Relaxed structures: F-43m BeS(111)B on C2/c Y2SiO5(10-1)

8 cells of BeS(111)B on 1 of Y2SiO5(10-1), with [10-1] along [010]; the film is strained by +4.8% and −2.6% in the plane and −0.3% along its normal. The learned potential PET-MAD placed the film on the substrate, for up to three pairs of terminations. DFT then relaxed up to 6 Å on each side of the interface, with the rest of the substrate held and the rest of the film rigid, and the same atoms of each slab alone.

The strained slab of F-43m BeS(111)B alone (64 Be and 64 S atoms), relaxed in r2SCAN+rVV10:
128
Lattice="6.704 0 0 0 12.4875 0 0 0 33.6" pbc="T T F"
Be 6.699 0.47 6.727
Be 3.347 6.714 6.726
S 1.658 1.485 7.13
S 5.036 1.485 7.13
S 6.699 4.606 7.147
S 3.347 4.742 7.122
S 1.684 7.728 7.127
S 5.01 7.729 7.128
S 3.347 10.848 7.147
S 6.699 10.985 7.124
Be 6.699 8.817 7.85
Be 3.347 2.574 7.851
Be 6.699 2.679 7.918
Be 1.566 5.617 7.949
Be 5.128 5.617 7.95
Be 3.347 8.921 7.918
Be 1.777 11.861 7.95
Be 4.917 11.861 7.95
S 3.347 2.617 9.949
S 6.699 8.861 9.948
S 6.699 2.601 10.016
S 1.667 5.727 10.03
S 5.027 5.727 10.031
S 3.347 8.845 10.016
S 1.675 11.97 10.03
S 5.019 11.971 10.03
Be 3.347 0.553 10.692
Be 6.699 0.558 10.695
Be 1.663 3.683 10.689
Be 5.031 3.683 10.689
Be 3.347 6.802 10.694
Be 6.699 6.798 10.692
Be 1.679 9.926 10.689
Be 5.015 9.926 10.689
S 3.348 0.588 12.793
S 6.699 0.588 12.793
S 1.671 3.71 12.793
S 5.024 3.71 12.793
S 3.348 6.832 12.793
S 6.699 6.832 12.793
S 1.671 9.954 12.793
S 5.024 9.954 12.793
Be 1.671 1.653 13.487
Be 5.023 1.653 13.487
Be 3.347 4.774 13.487
Be 6.699 4.774 13.487
Be 1.671 7.896 13.487
Be 5.023 7.896 13.487
Be 3.347 11.018 13.487
Be 6.699 11.018 13.487
S 1.671 1.629 15.592
S 5.024 1.629 15.592
S 3.348 4.751 15.592
S 6.699 4.751 15.592
S 1.671 7.873 15.592
S 5.024 7.873 15.592
S 3.348 10.994 15.592
S 6.699 10.994 15.592
Be 3.347 2.693 16.286
Be 6.699 2.693 16.286
Be 1.671 5.815 16.286
Be 5.023 5.815 16.286
Be 3.347 8.937 16.286
Be 6.699 8.937 16.286
Be 1.671 12.059 16.286
Be 5.023 12.059 16.286
S 3.348 2.669 18.391
S 6.699 2.669 18.391
S 1.671 5.791 18.391
S 5.024 5.791 18.391
S 3.348 8.913 18.391
S 6.699 8.913 18.391
S 1.671 12.035 18.391
S 5.024 12.035 18.391
Be 3.347 0.612 19.085
Be 6.699 0.612 19.085
Be 1.671 3.734 19.085
Be 5.023 3.734 19.085
Be 3.347 6.856 19.085
Be 6.699 6.856 19.085
Be 1.671 9.978 19.085
Be 5.023 9.978 19.085
S 3.348 0.588 21.19
S 6.699 0.588 21.19
S 1.671 3.71 21.19
S 5.024 3.71 21.19
S 3.348 6.832 21.19
S 6.699 6.832 21.19
S 1.671 9.954 21.19
S 5.024 9.954 21.19
Be 1.671 1.653 21.884
Be 5.023 1.653 21.884
Be 3.347 4.774 21.884
Be 6.699 4.774 21.884
Be 1.671 7.896 21.884
Be 5.023 7.896 21.884
Be 3.347 11.018 21.884
Be 6.699 11.018 21.884
S 1.673 1.695 23.971
S 5.022 1.687 23.977
S 3.356 4.812 23.985
S 6.693 4.811 23.984
S 1.67 7.931 23.977
S 5.024 7.939 23.971
S 0.004 11.056 23.985
S 3.341 11.055 23.984
Be 1.671 5.887 24.615
Be 5.023 12.13 24.615
Be 3.353 2.765 24.7
Be 6.692 2.763 24.698
Be 5.025 5.889 24.706
Be 0.001 9.008 24.7
Be 3.34 9.007 24.698
Be 1.673 12.133 24.706
S 3.413 2.821 26.795
S 6.626 2.821 26.795
S 1.669 5.928 26.78
S 5.021 5.902 26.811
S 0.061 9.065 26.795
S 3.274 9.065 26.795
S 1.669 12.145 26.811
S 5.021 12.171 26.78
Be 0.078 0.827 26.878
Be 3.259 0.826 26.88
Be 1.667 3.759 26.883
Be 3.43 7.071 26.878
Be 6.611 7.07 26.88
Be 5.019 10.003 26.883

The interface (64 Be, 80 O, 64 S, 16 Si and 32 Y atoms), relaxed in r2SCAN+rVV10:
256
Lattice="6.704 0 0 0 12.4875 0 0 0 56" pbc="T T F"
O 2.984 3.178 7.214
O 0.395 9.418 7.189
O 1.784 0.654 7.351
O 1.585 6.897 7.354
Y 1.71 4.808 7.914
Y 1.655 11.051 7.908
Si 2.59 1.858 8.064
O 6.327 4.35 8.144
Si 0.768 8.102 8.053
O 3.739 10.589 8.145
O 3.911 1.316 8.901
Y 5.967 2.315 8.858
O 6.143 7.563 8.88
Y 4.083 8.552 8.86
O 1.522 2.506 9.179
O 1.824 8.751 9.179
O 6.327 0.091 9.546
O 3.731 6.327 9.546
Y 5.83 5.545 9.95
Y 4.233 11.784 9.954
O 1.383 5.298 10.127
O 1.971 11.54 10.123
O 5.968 3.351 10.74
O 4.085 9.591 10.742
Si 2.751 5.924 10.787
Si 0.605 12.168 10.783
Y 1.646 3.095 11.317
Y 1.706 9.342 11.316
O 3.372 4.613 11.521
O 6.68 10.858 11.514
O 0.918 0.916 11.753
O 2.44 7.162 11.753
O 5.743 5.852 12.271
O 4.314 12.095 12.273
O 3.344 2.121 12.558
O 0.009 8.365 12.558
Y 5.062 3.652 12.749
Y 4.994 9.896 12.749
O 0.649 3.321 13.229
O 2.703 9.565 13.229
Si 3.963 0.807 13.3
Si 6.093 7.051 13.3
Y 0.849 1.166 13.972
O 5.29 1.431 14.044
Y 2.503 7.409 13.972
O 4.766 7.675 14.044
O 2.914 0.32 14.447
O 0.438 6.564 14.447
O 2.914 5.276 14.647
O 0.438 11.52 14.647
O 5.29 4.165 15.049
O 4.766 10.408 15.049
Y 0.849 4.43 15.121
Y 2.503 10.674 15.121
Si 3.963 4.789 15.793
Si 6.093 11.032 15.793
O 0.649 2.274 15.864
O 2.703 8.518 15.864
Y 5.062 1.943 16.344
Y 4.994 8.187 16.344
O 3.344 3.474 16.535
O 0.009 9.718 16.535
O 4.334 6.005 16.786
O 5.722 12.249 16.786
O 0.982 4.715 17.373
O 2.37 10.959 17.373
O 3.361 1.002 17.624
O 6.695 7.246 17.624
Y 1.642 2.533 17.815
Y 1.71 8.777 17.815
O 6.055 2.202 18.295
O 4.001 8.446 18.295
Si 0.611 5.932 18.366
Si 2.741 12.175 18.366
Y 5.855 0.046 19.038
Y 4.201 6.29 19.038
O 1.414 0.312 19.11
O 1.938 6.556 19.11
O 6.266 5.444 19.513
O 3.79 11.688 19.513
O 3.79 4.157 19.713
O 6.266 10.4 19.713
O 1.414 3.046 20.115
O 1.938 9.289 20.115
Y 5.855 3.311 20.188
Y 4.201 9.555 20.188
O 6.055 1.155 20.93
Si 2.741 3.669 20.859
O 4.001 7.399 20.93
Si 0.611 9.913 20.859
Y 1.642 0.824 21.411
Y 1.71 7.068 21.411
O 3.381 2.333 21.539
O 6.673 8.576 21.534
O 2.389 4.88 21.859
O 0.962 11.123 21.861
O 5.72 3.642 22.466
O 4.335 9.885 22.473
O 0.007 6.14 22.763
O 3.343 12.382 22.773
Y 5.037 1.458 22.871
Y 5.019 7.704 22.876
O 0.646 1.016 23.348
O 2.705 7.263 23.352
Si 6.201 4.785 23.522
Si 3.854 11.025 23.532
Y 2.67 5.103 24.103
Y 0.682 11.347 24.106
O 3.13 2.818 24.409
O 4.932 5.345 24.426
O 0.208 9.058 24.389
O 5.123 11.582 24.437
O 0.662 4.202 24.511
O 2.688 10.436 24.517
O 5.555 2.075 25.076
O 4.504 8.294 25.114
Y 1.077 2.015 25.197
Y 2.266 8.248 25.207
Si 4.153 2.576 25.632
Si 5.914 8.817 25.631
O 0.574 0.071 25.943
O 2.778 6.301 25.944
O 3.565 1.398 26.616
O 6.542 7.647 26.603
O 4.108 3.759 26.744
Y 4.719 5.949 26.716
O 5.981 10.001 26.74
Y 5.348 12.183 26.73
Be 3.598 2.544 27.789
Be 6.507 8.787 27.782
S 1.782 2.487 28.972
S 6.662 5.557 29.018
S 1.616 8.73 28.968
S 3.439 11.799 29.026
S 5.069 2.378 29.244
S 3.385 5.594 29.186
S 5.037 8.618 29.241
S 0.013 11.839 29.185
Be 1.757 0.402 29.722
Be 0.051 3.595 29.747
Be 1.639 6.643 29.719
Be 3.35 9.834 29.748
Be 3.382 3.583 29.947
Be 0.017 9.828 29.944
Be 5.041 0.327 29.955
Be 5.063 6.568 29.952
S 1.719 0.432 31.883
S 0.044 3.54 31.889
S 1.681 6.676 31.882
S 3.358 9.783 31.89
S 5.049 0.405 32.013
S 3.372 3.545 31.995
S 5.056 6.649 32.012
S 0.028 9.788 31.993
Be 0.047 1.492 32.616
Be 3.366 1.483 32.642
Be 1.687 4.636 32.623
Be 5.074 4.603 32.639
Be 0.035 7.726 32.642
Be 3.353 7.734 32.616
Be 5.032 10.847 32.639
Be 1.713 10.879 32.623
S 0.024 1.516 34.734
S 3.376 1.516 34.734
S 1.7 4.638 34.734
S 5.052 4.638 34.734
S 0.024 7.76 34.734
S 3.376 7.76 34.734
S 1.7 10.882 34.734
S 5.052 10.882 34.734
Be 1.7 2.58 35.428
Be 5.052 2.58 35.428
Be 0.024 5.702 35.428
Be 3.376 5.702 35.428
Be 1.7 8.824 35.428
Be 5.052 8.824 35.428
Be 0.024 11.946 35.428
Be 3.376 11.946 35.428
S 1.7 2.557 37.533
S 5.052 2.557 37.533
S 0.024 5.678 37.533
S 3.376 5.678 37.533
S 1.7 8.8 37.533
S 5.052 8.8 37.533
S 0.024 11.922 37.533
S 3.376 11.922 37.533
Be 1.7 0.499 38.227
Be 5.052 0.499 38.227
Be 0.024 3.621 38.227
Be 3.376 3.621 38.227
Be 1.7 6.743 38.227
Be 5.052 6.743 38.227
Be 0.024 9.865 38.227
Be 3.376 9.865 38.227
S 1.7 0.475 40.333
S 5.052 0.475 40.333
S 0.024 3.597 40.333
S 3.376 3.597 40.333
S 1.7 6.719 40.333
S 5.052 6.719 40.333
S 0.024 9.841 40.333
S 3.376 9.841 40.333
Be 0.024 1.54 41.026
Be 3.376 1.54 41.026
Be 1.7 4.662 41.026
Be 5.052 4.662 41.026
Be 0.024 7.784 41.026
Be 3.376 7.784 41.026
Be 1.7 10.905 41.026
Be 5.052 10.905 41.026
S 0.024 1.516 43.132
S 3.376 1.516 43.132
S 1.7 4.638 43.132
S 5.052 4.638 43.132
S 0.024 7.76 43.132
S 3.376 7.76 43.132
S 1.7 10.882 43.132
S 5.052 10.882 43.132
Be 1.7 2.58 43.825
Be 5.052 2.58 43.825
Be 0.024 5.702 43.825
Be 3.376 5.702 43.825
Be 1.7 8.824 43.825
Be 5.052 8.824 43.825
Be 0.024 11.946 43.825
Be 3.376 11.946 43.825
S 1.701 2.623 45.913
S 5.051 2.615 45.919
S 0.018 5.739 45.925
S 3.384 5.74 45.926
S 1.699 8.859 45.919
S 5.053 8.867 45.913
S 0.032 11.984 45.926
S 3.37 11.983 45.925
Be 1.702 0.573 46.648
Be 5.052 0.571 46.557
Be 0.017 3.691 46.64
Be 3.382 3.692 46.642
Be 1.7 6.814 46.557
Be 5.054 6.817 46.648
Be 0.03 9.936 46.642
Be 3.369 9.935 46.64
S 5.05 0.612 48.722
S 3.442 3.749 48.737
S 6.655 3.749 48.737
S 1.698 6.855 48.722
S 0.09 9.993 48.737
S 3.303 9.992 48.737
S 1.697 0.586 48.752
Be 0.107 1.755 48.82
Be 3.288 1.754 48.821
Be 1.696 4.687 48.825
S 5.049 6.83 48.752
Be 3.459 7.999 48.82
Be 6.64 7.998 48.821
Be 5.048 10.93 48.825

The interface (64 Be, 80 O, 64 S, 16 Si and 32 Y atoms), relaxed in r2SCAN+rVV10:
256
Lattice="6.704 0 0 0 12.4875 0 0 0 57.6" pbc="T T F"
O 3.948 6.205 6.931
O 6.107 12.444 6.933
O 1.373 5.324 7.37
O 1.976 11.562 7.367
Y 5.904 5.537 7.518
Y 4.15 11.778 7.514
Si 2.784 5.902 7.999
Si 0.568 12.144 8
O 6 3.556 8.124
O 4.055 9.799 8.125
Y 1.461 3.179 8.631
Y 1.892 9.421 8.632
O 0.897 0.965 8.939
O 3.217 4.616 8.94
O 2.464 7.208 8.942
O 0.14 10.86 8.946
O 5.678 5.846 9.657
O 4.377 12.091 9.653
O 3.307 2.072 9.772
O 0.044 8.314 9.773
Y 4.96 3.655 10.051
Y 5.098 9.901 10.051
Si 3.933 0.823 10.604
O 0.611 3.321 10.562
Si 6.122 7.066 10.607
O 2.741 9.565 10.562
Y 0.798 1.146 11.229
Y 2.554 7.391 11.23
O 5.234 1.468 11.363
O 4.821 7.712 11.366
O 2.868 0.327 11.723
O 0.482 6.572 11.729
O 2.921 5.271 11.965
O 0.429 11.515 11.964
O 5.29 4.165 12.368
Y 0.849 4.43 12.44
O 4.766 10.408 12.368
Y 2.503 10.674 12.44
Si 3.963 4.789 13.111
Si 6.093 11.032 13.111
O 0.649 2.274 13.183
O 2.703 8.518 13.183
Y 5.062 1.943 13.663
Y 4.994 8.187 13.663
O 3.344 3.474 13.854
O 0.009 9.718 13.854
O 4.334 6.005 14.105
O 5.722 12.249 14.105
O 0.982 4.715 14.692
O 2.37 10.959 14.692
O 3.361 1.002 14.943
O 6.695 7.246 14.943
Y 1.642 2.533 15.134
Y 1.71 8.777 15.134
O 6.055 2.202 15.614
O 4.001 8.446 15.614
Si 0.611 5.932 15.685
Si 2.741 12.175 15.685
Y 5.855 0.046 16.357
O 1.414 0.312 16.429
Y 4.201 6.29 16.357
O 1.938 6.556 16.429
O 6.266 5.444 16.831
O 3.79 11.688 16.831
O 3.79 4.157 17.031
O 6.266 10.4 17.031
O 1.414 3.046 17.434
O 1.938 9.289 17.434
Y 5.855 3.311 17.506
Y 4.201 9.555 17.506
O 6.055 1.155 18.249
Si 2.741 3.669 18.178
O 4.001 7.399 18.249
Si 0.611 9.913 18.178
Y 1.642 0.824 18.729
Y 1.71 7.068 18.729
O 3.361 2.355 18.92
O 6.695 8.599 18.92
O 2.37 4.886 19.171
O 0.982 11.13 19.171
O 5.722 3.596 19.758
O 4.334 9.84 19.758
O 0.009 6.127 20.009
O 3.344 12.37 20.009
Y 5.062 1.414 20.2
Y 4.994 7.658 20.2
O 0.649 1.083 20.68
O 2.703 7.327 20.68
Si 6.093 4.812 20.751
Si 3.963 11.056 20.751
Y 2.5 5.184 21.426
Y 0.856 11.392 21.409
O 5.31 11.682 21.448
O 4.767 5.427 21.496
O 0.445 4.308 21.876
O 2.957 10.591 21.942
O 2.909 3.079 22.181
O 0.5 9.302 22.205
O 5.252 1.882 22.512
O 4.844 8.124 22.511
Y 0.848 2.176 22.557
Y 2.565 8.445 22.644
O 0.662 0.01 23.261
Si 3.953 2.524 23.296
O 2.709 6.304 23.31
Si 6.112 8.816 23.315
Y 4.985 12.209 23.725
Y 5.057 5.978 23.788
O 3.275 1.222 24.015
O 0.043 7.577 24.153
O 5.58 10.043 24.21
O 4.415 3.681 24.323
O 0.886 2.389 24.816
O 0.12 5.008 24.809
O 2.632 8.648 24.975
Y 1.478 0.179 25.235
Y 1.882 6.528 25.304
O 3.443 11.214 25.345
O 6.01 0.049 25.585
Si 0.638 3.73 25.624
O 4.046 6.057 25.678
Si 2.609 9.934 25.97
O 1.105 10.511 26.068
O 2.012 4.331 26.341
Y 5.636 10.651 26.37
Y 4.276 4.153 26.481
O 6.51 3.573 27.049
O 3.319 9.604 27.422
Be 1.158 4.135 27.784
S 0.918 6.194 28.383
S 2.703 2.718 28.585
S 4.208 12.188 28.575
S 5.928 9.023 28.652
Be 4.051 10.071 28.693
S 0.835 12.16 28.669
S 4.263 5.77 28.798
Be 2.542 0.703 29.398
Be 5.941 6.96 29.382
Be 2.509 6.487 29.517
Be 0.46 10.334 29.544
Be 5.835 0.272 29.555
Be 3.775 3.997 29.689
S 0.791 3.839 31.416
S 4.088 10.058 31.364
S 2.479 0.719 31.487
S 5.831 0.733 31.517
S 2.485 6.965 31.488
S 5.856 6.964 31.477
S 0.798 10.089 31.519
S 4.168 3.81 31.614
Be 4.174 8.074 32.148
Be 4.13 1.757 32.198
Be 0.824 1.868 32.16
Be 2.399 4.845 32.206
Be 5.909 4.894 32.18
Be 0.792 8.021 32.175
Be 5.743 11.11 32.17
Be 2.507 11.155 32.169
S 0.798 1.81 34.281
S 4.149 1.81 34.281
S 2.474 4.932 34.281
S 5.826 4.932 34.281
S 0.798 8.053 34.281
S 4.149 8.053 34.281
S 2.474 11.175 34.281
S 5.826 11.175 34.281
Be 2.473 2.874 34.975
Be 5.825 2.874 34.975
Be 0.797 5.996 34.975
Be 4.149 5.996 34.975
Be 2.473 9.118 34.975
Be 5.825 9.118 34.975
Be 0.797 12.24 34.975
Be 4.149 12.24 34.975
S 2.474 2.85 37.08
S 5.826 2.85 37.08
S 0.798 5.972 37.08
S 4.149 5.972 37.08
S 2.474 9.094 37.08
S 5.826 9.094 37.08
S 0.798 12.216 37.08
S 4.149 12.216 37.08
Be 2.473 0.793 37.774
Be 5.825 0.793 37.774
Be 0.797 3.915 37.774
Be 4.149 3.915 37.774
Be 2.473 7.037 37.774
Be 5.825 7.037 37.774
Be 0.797 10.159 37.774
Be 4.149 10.159 37.774
S 2.474 0.769 39.879
S 5.826 0.769 39.879
S 0.798 3.891 39.879
S 4.149 3.891 39.879
S 2.474 7.013 39.879
S 5.826 7.013 39.879
S 0.798 10.135 39.879
S 4.149 10.135 39.879
Be 0.797 1.834 40.573
Be 4.149 1.834 40.573
Be 2.473 4.955 40.573
Be 5.825 4.955 40.573
Be 0.797 8.077 40.573
Be 4.149 8.077 40.573
Be 2.473 11.199 40.573
Be 5.825 11.199 40.573
S 0.798 1.81 42.678
S 4.149 1.81 42.678
S 2.474 4.932 42.678
S 5.826 4.932 42.678
S 0.798 8.053 42.678
S 4.149 8.053 42.678
S 2.474 11.175 42.678
S 5.826 11.175 42.678
Be 2.473 2.874 43.372
Be 5.825 2.874 43.372
Be 0.797 5.996 43.372
Be 4.149 5.996 43.372
Be 2.473 9.118 43.372
Be 5.825 9.118 43.372
Be 0.797 12.24 43.372
Be 4.149 12.24 43.372
S 2.433 2.931 45.457
S 5.837 2.894 45.482
S 0.816 6.032 45.492
S 4.156 6.039 45.459
S 2.485 9.138 45.482
S 5.785 9.175 45.457
S 0.804 12.283 45.459
S 4.168 12.276 45.492
Be 2.489 0.889 46.092
Be 4.134 3.98 46.059
Be 5.841 7.133 46.092
Be 0.782 10.224 46.059
Be 5.849 0.844 46.157
Be 2.497 7.087 46.157
Be 0.777 4.008 46.293
Be 4.129 10.252 46.293
S 4.129 3.966 48.093
S 0.777 10.21 48.093
S 2.491 0.921 48.207
S 5.843 7.165 48.207
S 5.904 0.879 48.341
S 2.552 7.122 48.341
Be 4.197 1.971 48.448
S 0.791 4.088 48.43
Be 0.845 8.215 48.448
S 4.143 10.332 48.43
Be 0.828 2.096 48.535
Be 4.179 8.34 48.535
Be 5.728 5.042 49.014
Be 2.376 11.286 49.014
Be 3.379 5.387 49.39
Be 0.027 11.631 49.39
S 4.731 5.489 50.779
S 1.379 11.733 50.779

The strained slab of F-43m BeS(111)B alone (64 Be and 64 S atoms), relaxed in r2SCAN+rVV10:
128
Lattice="6.704 0 0 0 12.4875 0 0 0 35.84" pbc="T T F"
S 0.774 5.867 6.843
S 4.18 5.867 6.843
S 0.828 12.111 6.843
S 4.125 12.111 6.843
S 2.477 2.756 6.861
S 5.828 8.999 6.86
Be 2.476 0.699 7.618
Be 5.829 6.942 7.618
Be 5.828 0.217 7.678
Be 1.158 4.06 7.662
Be 3.796 4.059 7.662
Be 2.477 6.461 7.678
Be 0.443 10.303 7.662
Be 4.509 10.303 7.662
S 2.477 0.731 9.727
S 5.829 0.751 9.686
S 0.783 3.847 9.697
S 4.171 3.847 9.697
S 2.477 6.995 9.686
S 5.829 6.975 9.727
S 0.819 10.091 9.696
S 4.135 10.091 9.696
Be 0.817 1.794 10.385
Be 4.136 1.794 10.385
Be 2.477 4.924 10.402
Be 5.829 4.954 10.388
Be 0.785 8.038 10.385
Be 4.17 8.039 10.385
Be 2.477 11.198 10.388
Be 5.829 11.167 10.402
S 0.801 1.834 12.493
S 4.154 1.834 12.493
S 2.478 4.956 12.493
S 5.83 4.956 12.493
S 0.801 8.078 12.493
S 4.154 8.078 12.493
S 2.478 11.2 12.493
S 5.83 11.2 12.493
Be 2.477 2.898 13.187
Be 5.829 2.898 13.187
Be 0.801 6.02 13.187
Be 4.153 6.02 13.187
Be 2.477 9.142 13.187
Be 5.829 9.142 13.187
Be 0.801 12.264 13.187
Be 4.153 12.264 13.187
S 2.478 2.875 15.292
S 5.83 2.875 15.292
S 0.801 5.997 15.292
S 4.154 5.997 15.292
S 2.478 9.118 15.292
S 5.83 9.118 15.292
S 0.801 12.24 15.292
S 4.154 12.24 15.292
Be 2.477 0.817 15.986
Be 5.829 0.817 15.986
Be 0.801 3.939 15.986
Be 4.153 3.939 15.986
Be 2.477 7.061 15.986
Be 5.829 7.061 15.986
Be 0.801 10.183 15.986
Be 4.153 10.183 15.986
S 2.478 0.793 18.091
S 5.83 0.793 18.091
S 0.801 3.915 18.091
S 4.154 3.915 18.091
S 2.478 7.037 18.091
S 5.83 7.037 18.091
S 0.801 10.159 18.091
S 4.154 10.159 18.091
Be 0.801 1.858 18.785
Be 4.153 1.858 18.785
Be 2.477 4.98 18.785
Be 5.829 4.98 18.785
Be 0.801 8.101 18.785
Be 4.153 8.101 18.785
Be 2.477 11.223 18.785
Be 5.829 11.223 18.785
S 0.801 1.834 20.89
S 4.154 1.834 20.89
S 2.478 4.956 20.89
S 5.83 4.956 20.89
S 0.801 8.078 20.89
S 4.154 8.078 20.89
S 2.478 11.2 20.89
S 5.83 11.2 20.89
Be 2.477 2.898 21.584
Be 5.829 2.898 21.584
Be 0.801 6.02 21.584
Be 4.153 6.02 21.584
Be 2.477 9.142 21.584
Be 5.829 9.142 21.584
Be 0.801 12.264 21.584
Be 4.153 12.264 21.584
S 5.841 2.918 23.694
S 2.437 2.955 23.669
S 0.82 6.056 23.704
S 4.16 6.063 23.671
S 2.489 9.162 23.694
S 5.789 9.199 23.669
S 0.808 12.307 23.671
S 4.172 12.3 23.704
Be 2.493 0.913 24.304
Be 4.138 4.004 24.271
Be 5.845 7.157 24.304
Be 0.786 10.248 24.271
Be 5.853 0.868 24.369
Be 2.501 7.112 24.369
Be 0.781 4.032 24.505
Be 4.133 10.276 24.505
S 4.133 3.99 26.305
S 0.781 10.234 26.305
S 2.495 0.945 26.418
S 5.847 7.189 26.418
S 5.908 0.903 26.553
S 0.795 4.113 26.642
S 2.556 7.147 26.553
S 4.147 10.356 26.642
Be 4.2 1.995 26.66
Be 0.832 2.12 26.747
Be 0.849 8.239 26.66
Be 4.184 8.364 26.747
Be 5.732 5.066 27.226
Be 2.38 11.31 27.226
Be 3.383 5.411 27.602
Be 0.031 11.655 27.602
S 4.735 5.513 28.991
S 1.383 11.757 28.991
